Relaxed structures from a DFT study of the aqueous cleavage of the Si-O bond of Si(NH2)3-OSiH3 (a cluster model of silicon oxynitride) by HF2⁻; 3 further explicit waters

They can include metastable forms and fragments. Learned potentials proposed many of the starting structures.

The reactants' complex (2 F, 16 H, 3 N, 4 O and 2 Si atoms, charge -1, singlet), relaxed in B3LYP-D4 in a continuum of water:
27
pbc="F F F"
N -0.022 0.014 -1.302
Si -0.687 -1.134 -0.068
N -0.646 -2.745 -0.56
N 0.318 -0.899 1.282
O -2.245 -0.678 0.047
Si -3.376 0.368 0.633
F 0.216 2.479 -0.404
F 2.521 -0.364 -1.961
O 2.772 2.167 -1.156
O 3.031 -1.562 0.315
O 0.222 2.053 2.138
H -0.594 0.018 -2.154
H 0.01 1.022 -0.95
H -1.371 -3.144 -1.15
H 0.231 -3.256 -0.63
H 0.192 -1.541 2.065
H 0.432 0.059 1.636
H -4.58 -0.409 1.005
H -2.839 1.072 1.823
H -3.719 1.355 -0.417
H 0.976 -0.209 -1.598
H 1.846 2.347 -0.862
H 2.739 1.23 -1.473
H 2.918 -1.131 -0.573
H 2.167 -1.384 0.747
H -0.707 2.019 2.41
H 0.194 2.256 1.158

The products' complex (2 F, 16 H, 3 N, 4 O and 2 Si atoms, charge -1, singlet), relaxed in B3LYP-D4 in a continuum of water:
27
pbc="F F F"
N 0.166 -1.408 -0.185
Si 1.187 -0.604 -1.491
N 0.588 0.745 -2.339
N 1.88 0.549 -0.084
O -1.686 0.311 0.783
Si -3.248 0.175 0.422
F 1.798 -1.302 1.963
F 0.553 -1.69 -2.65
O -0.343 -0.238 3.09
O 2.723 -1.259 -1.585
O -0.251 2.486 0.597
H 0.746 -1.595 0.669
H -0.264 -2.281 -0.499
H 0.678 1.71 -2.037
H 2.806 -1.978 -2.229
H 2.746 1.012 -0.369
H 1.215 1.29 0.199
H -3.826 1.436 -0.142
H -4.097 -0.172 1.606
H -3.51 -0.892 -0.596
H -0.615 -0.761 0.15
H 0.094 0.651 -3.221
H -0.891 -0.036 2.289
H 2.082 -0.018 0.765
H 0.486 -0.638 2.716
H -0.163 2.829 1.497
H -0.855 1.682 0.682

An intermediate (2 F, 16 H, 3 N, 4 O and 2 Si atoms, charge -1, singlet), relaxed in B3LYP-D4 in a continuum of water:
27
pbc="F F F"
N 1.353 2.029 -1.595
Si 0.13 0.889 -1.209
N 0.724 0.92 0.676
N -1.492 1.237 -0.665
O 0.528 -0.759 -1.233
Si 0.289 -1.861 -2.439
F -0.399 0.823 -2.852
F -0.518 -0.995 2.4
O -0.335 0.78 4.288
O -2.441 -1.181 0.58
O 1.346 -2.317 1.094
H 1.471 2.39 -2.536
H 2.006 2.438 -0.934
H 0.628 1.847 1.102
H 0.205 0.256 1.28
H -2.144 1.572 -1.372
H -1.626 1.768 0.194
H 0.757 -3.166 -1.91
H 1.081 -1.542 -3.652
H -1.142 -1.989 -2.803
H 0.661 -1.901 1.678
H -0.399 0.097 3.564
H 0.345 1.397 3.982
H -1.765 -1.173 1.302
H -2.189 -0.387 0.047
H 1.213 -1.839 0.253
H 1.712 0.666 0.759

An intermediate (2 F, 16 H, 3 N, 4 O and 2 Si atoms, charge -1, singlet), relaxed in B3LYP-D4 in a continuum of water:
27
pbc="F F F"
N 0.696 -0.629 2.141
Si -0.212 -0.126 0.781
N -1.877 -0.607 1.758
N 1.394 0.332 -0.17
O -0.632 -1.259 -0.389
Si -0.381 -2.866 -0.631
F 2.501 2.634 0.742
F 0.858 1.571 -2.644
O 0.497 3.304 -0.721
O -0.91 1.355 0.549
O -1.331 0.2 -2.808
H 1.704 -0.525 2.207
H 0.647 2.745 -1.532
H -2.693 -0.479 1.152
H -1.252 -0.342 -2.002
H 2.047 -0.454 -0.226
H 1.205 0.635 -1.147
H -0.959 -3.655 0.487
H -1.046 -3.242 -1.899
H 1.072 -3.159 -0.724
H 0.294 -0.951 3.016
H -1.902 -1.579 2.08
H -0.413 2.078 0.081
H 1.908 1.139 0.267
H 1.316 3.148 -0.159
H -2.033 -0.018 2.582
H -0.497 0.751 -2.791

An intermediate (2 F, 16 H, 3 N, 4 O and 2 Si atoms, charge -1, singlet), relaxed in B3LYP-D4 in a continuum of water:
27
pbc="F F F"
N -0.637 -0.61 -1.3
Si -0.596 0.757 0.198
N -0.478 -0.601 1.304
N -2.099 1.354 -0.406
O -0.45 1.962 1.45
Si -1.296 2.55 2.705
F 1.244 -4.425 -2.551
F 1.694 -2.382 -1.524
O 2.567 0.039 -2.351
O 0.862 1.247 -0.524
O 2.126 -1.727 1.075
H -0.633 -0.151 -2.214
H 0.172 -1.251 -1.298
H -0.944 -1.473 1.055
H 1.443 -3.523 -2.098
H -2.553 1.029 -1.254
H -2.489 2.235 -0.086
H -1.745 1.465 3.623
H -2.509 3.289 2.257
H -0.442 3.488 3.478
H -1.477 -1.195 -1.275
H -0.663 -0.404 2.285
H 2.337 -0.892 -2.141
H 1.252 -1.28 1.225
H 1.267 1.985 -0.046
H 2.053 -2.03 0.144
H 1.993 0.544 -1.731

An intermediate (2 F, 16 H, 3 N, 4 O and 2 Si atoms, charge -1, singlet), relaxed in B3LYP-D4 in a continuum of water:
27
pbc="F F F"
N 0.211 0.406 1.209
Si -0.362 0.243 -0.694
N -2.017 -0.156 -0.038
N 0.039 -1.683 -0.693
O -0.574 1.976 -0.718
Si 0.445 3.211 -1.005
F 0.886 -2.214 1.904
F 1.373 0.412 -0.995
O -1.864 -2.096 1.991
O -0.708 0.026 -2.39
O 3.077 -1.26 0.69
H -0.532 0.817 1.777
H 0.465 -0.499 1.645
H -2.648 -0.483 -0.77
H -1.078 0.83 -2.776
H 0.767 -1.9 -1.377
H -0.788 -2.223 -0.956
H -0.325 4.48 -0.912
H 1.058 3.156 -2.361
H 1.55 3.283 -0.009
H 1.025 1.017 1.298
H -2.475 0.658 0.375
H -0.892 -2.231 2.061
H 0.36 -2.044 0.225
H -1.96 -1.407 1.266
H 2.322 -1.662 1.19
H 2.645 -0.655 0.06

An intermediate (2 F, 16 H, 3 N, 4 O and 2 Si atoms, charge -1, singlet), relaxed in B3LYP-D4 in a continuum of water:
27
pbc="F F F"
N -0.142 -1.849 -0.406
Si 0.88 -0.403 -0.468
N 2.618 -0.491 -0.739
N 0.12 1.199 -0.386
O 1.121 -0.43 1.288
Si 0.251 -0.431 2.653
F -3.632 2.051 -1.966
F 0.627 -0.36 -2.217
O 3.577 2.127 -0.769
O -2.793 -1.516 0.23
O -2.555 1.17 -0.014
H -1.822 -1.64 -0.025
H 0.1 -2.51 0.331
H 3.214 1.191 -0.759
H 2.916 -0.867 -1.637
H 0.438 1.781 0.388
H -1.542 1.179 -0.149
H 1.165 -0.331 3.823
H -0.549 -1.679 2.813
H -0.701 0.714 2.725
H -0.209 -2.359 -1.286
H 3.165 -0.919 0.007
H 2.794 2.688 -0.662
H -3.162 1.659 -1.128
H 0.186 1.741 -1.247
H -2.767 0.205 0.088
H -3.298 -1.921 -0.492
